Relaxed crystal structures

Sr4Ni3O9 (Imm2), relaxed in r2SCAN+U:
{"group": "Imm2", "cell": {"a": 7.783, "b": 5.498, "c": 9.436}, "sites": [["Ni", "2a", 0, 0, 0], ["Ni", "4c", 0.3394, 0, -0.0033], ["Sr", "2a", 0, 0, 0.3518], ["Sr", "2b", 0, 0.5, 0.8054], ["Sr", "4c", 0.2519, 0, 0.6635], ["O", "4c", 0.1989, 0, 0.1518], ["O", "8e", 0.1991, 0.2295, 0.9211], ["O", "2b", 0, 0.5, 0.3386], ["O", "4d", 0, 0.2674, 0.575]]}
